Relaxed structures: P63/mmc Ti(0001) on P6/mmm LaGa2(0001)

9 cells of Ti(0001) on 4 of LaGa2(0001), with [2-1-10] along [11-20]; the film is strained by −2.5% and −2.5% in the plane and +1.6% along its normal. The learned potential PET-MAD placed the film on the substrate, for up to three pairs of terminations. DFT then relaxed up to 6 Å on each side of the interface, with the rest of the substrate held and the rest of the film rigid, and the same atoms of each slab alone.

The interface (Ga24La12Ti45), relaxed in r2SCAN+rVV10:
81
Lattice="8.5663 0 0 -4.2831 7.4186 0 0 0 35.84" pbc="T T F"
La 0.001 0.001 6.739
La 4.284 0.001 6.739
La -2.141 3.71 6.739
La 2.142 3.71 6.739
Ga 2.144 1.233 8.647
Ga 6.427 1.233 8.647
Ga 0.002 4.942 8.647
Ga 4.286 4.942 8.647
Ga 0.003 2.468 8.674
Ga 4.286 2.468 8.674
Ga -2.138 6.178 8.674
Ga 2.145 6.178 8.674
La 0.008 0 10.986
La 4.291 0 10.986
La -2.134 3.709 10.986
La 2.149 3.709 10.986
Ga 2.142 1.236 13.133
Ga 6.425 1.236 13.133
Ga 0 2.473 13.133
Ga 4.283 2.473 13.133
Ga 0 4.946 13.133
Ga 4.283 4.946 13.133
Ga -2.142 6.182 13.133
Ga 2.142 6.182 13.133
La 2.142 3.71 15.447
La -2.132 3.833 15.409
La -4.173 7.356 15.405
La -0.101 7.352 15.409
Ga 6.435 1.232 17.229
Ga -0.074 2.42 17.373
Ga 4.376 2.421 17.387
Ga 2.152 6.275 17.373
Ga 2.153 1.353 17.66
Ga 0.116 4.88 17.665
Ga 4.189 4.88 17.66
Ga -2.142 6.184 17.803
Ti 5.021 0.411 19.546
Ti 7.867 0.406 19.515
Ti 6.44 2.868 19.546
Ti 0.733 2.898 19.861
Ti 3.581 2.88 19.878
Ti 2.143 5.339 19.861
Ti 2.146 0.332 20.085
Ti -0.782 5.399 20.072
Ti 5.07 5.399 20.084
Ti 6.415 1.244 21.949
Ti 0.641 1.232 22.125
Ti 3.618 1.224 22.145
Ti -0.757 3.681 22.135
Ti 2.136 3.715 22.13
Ti 5.035 3.677 22.144
Ti 0.719 6.237 22.134
Ti 3.54 6.252 22.127
Ti -2.147 6.188 22.357
Ti 2.143 0.414 24.535
Ti 4.999 0.414 24.535
Ti 7.854 0.414 24.535
Ti 0.716 2.887 24.535
Ti 3.571 2.887 24.535
Ti 6.426 2.887 24.535
Ti -0.712 5.36 24.535
Ti 2.143 5.36 24.535
Ti 4.999 5.36 24.535
Ti 0.715 1.237 26.927
Ti 3.57 1.237 26.927
Ti 6.425 1.237 26.927
Ti -0.713 3.71 26.927
Ti 2.142 3.71 26.927
Ti 4.998 3.71 26.927
Ti -2.141 6.183 26.927
Ti 0.714 6.183 26.927
Ti 3.57 6.183 26.927
Ti 2.135 0.414 29.133
Ti 4.99 0.414 29.133
Ti 7.846 0.414 29.133
Ti 0.707 2.887 29.133
Ti 3.563 2.887 29.133
Ti 6.418 2.887 29.133
Ti -0.72 5.36 29.133
Ti 2.135 5.36 29.133
Ti 4.99 5.36 29.133

The strained slab of P63/mmc Ti(0001) alone (Ti45), relaxed in r2SCAN+rVV10:
45
Lattice="8.5663 0 0 -4.2831 7.4186 0 0 0 22.4" pbc="T T F"
Ti 2.134 0.42 6.599
Ti 4.989 0.42 6.599
Ti 7.844 0.421 6.596
Ti 0.707 2.892 6.598
Ti 3.562 2.894 6.593
Ti 6.416 2.893 6.597
Ti -0.722 5.366 6.593
Ti 2.133 5.365 6.598
Ti 4.99 5.366 6.598
Ti 0.715 1.238 8.794
Ti 3.571 1.241 8.792
Ti 6.428 1.239 8.794
Ti -0.712 3.713 8.79
Ti 2.145 3.711 8.793
Ti 4.998 3.711 8.793
Ti -2.138 6.184 8.792
Ti 0.715 6.184 8.793
Ti 3.571 6.186 8.791
Ti 2.159 0.405 11.201
Ti 5.014 0.405 11.201
Ti 7.87 0.405 11.201
Ti 0.731 2.878 11.201
Ti 3.587 2.878 11.201
Ti 6.442 2.878 11.201
Ti -0.696 5.351 11.201
Ti 2.159 5.351 11.201
Ti 5.014 5.351 11.201
Ti 0.73 1.228 13.593
Ti 3.586 1.228 13.593
Ti 6.441 1.228 13.593
Ti -0.697 3.701 13.593
Ti 2.158 3.701 13.593
Ti 5.013 3.701 13.593
Ti -2.125 6.174 13.593
Ti 0.73 6.174 13.593
Ti 3.586 6.174 13.593
Ti 2.151 0.405 15.799
Ti 5.006 0.405 15.799
Ti 7.862 0.405 15.799
Ti 0.723 2.878 15.799
Ti 3.579 2.878 15.799
Ti 6.434 2.878 15.799
Ti -0.705 5.351 15.799
Ti 2.151 5.351 15.799
Ti 5.006 5.351 15.799

The interface (Ga24La12Ti45), relaxed in r2SCAN+rVV10:
81
Lattice="8.5663 0 0 -4.2831 7.4186 0 0 0 35.84" pbc="T T F"
Ga 2.144 1.227 6.66
Ga 6.427 1.227 6.66
Ga 0.002 2.464 6.66
Ga 4.285 2.464 6.66
Ga 0.002 4.937 6.66
Ga 4.285 4.937 6.66
Ga -2.139 6.173 6.66
Ga 2.144 6.173 6.66
La -2.135 3.708 8.557
La 2.148 3.708 8.557
La -4.277 7.418 8.557
La 0.006 7.418 8.557
Ga 2.142 1.236 10.725
Ga 6.425 1.236 10.725
Ga 0 2.473 10.725
Ga 4.283 2.473 10.725
Ga 0 4.946 10.725
Ga 4.283 4.946 10.725
Ga -2.142 6.182 10.725
Ga 2.142 6.182 10.725
La 0 0.001 12.964
La 4.285 0.001 12.96
La -2.141 3.707 12.963
La 2.141 3.709 12.965
Ga 2.145 1.236 15.196
Ga 6.426 1.236 15.197
Ga 0.004 2.471 15.228
Ga 4.286 2.469 15.214
Ga 0.004 4.945 15.183
Ga 4.284 4.943 15.203
Ga -2.139 6.182 15.198
Ga 2.144 6.182 15.22
La -2.141 3.72 17.43
La 2.155 3.699 17.432
La -4.279 7.417 17.433
La -0.009 7.411 17.439
Ti 1.38 0.713 20.307
Ti 7.105 0.709 20.31
Ti -0.046 3.197 20.254
Ti -1.461 5.661 20.287
Ti 1.383 5.669 20.268
Ti 4.242 5.676 20.292
Ti 4.243 0.712 20.424
Ti 2.789 3.208 20.412
Ti 5.676 3.196 20.396
Ti -0.046 1.572 22.534
Ti -2.895 6.488 22.532
Ti 2.793 6.479 22.533
Ti 2.803 1.544 22.582
Ti 5.671 1.548 22.583
Ti -1.46 4.022 22.586
Ti 1.342 4.037 22.579
Ti 4.241 4.025 22.57
Ti -0.046 6.474 22.589
Ti 1.395 0.714 24.978
Ti 4.25 0.714 24.978
Ti 7.105 0.714 24.978
Ti -0.033 3.187 24.978
Ti 2.822 3.187 24.978
Ti 5.678 3.187 24.978
Ti -1.461 5.66 24.978
Ti 1.394 5.66 24.978
Ti 4.25 5.66 24.978
Ti -0.034 1.537 27.37
Ti 2.821 1.537 27.37
Ti 5.677 1.537 27.37
Ti -1.462 4.01 27.37
Ti 1.394 4.01 27.37
Ti 4.249 4.01 27.37
Ti -2.89 6.483 27.37
Ti -0.034 6.483 27.37
Ti 2.821 6.483 27.37
Ti 1.386 0.714 29.576
Ti 4.242 0.714 29.576
Ti 7.097 0.714 29.576
Ti -0.041 3.187 29.576
Ti 2.814 3.187 29.576
Ti 5.669 3.187 29.576
Ti -1.469 5.66 29.576
Ti 1.386 5.66 29.576
Ti 4.242 5.66 29.576
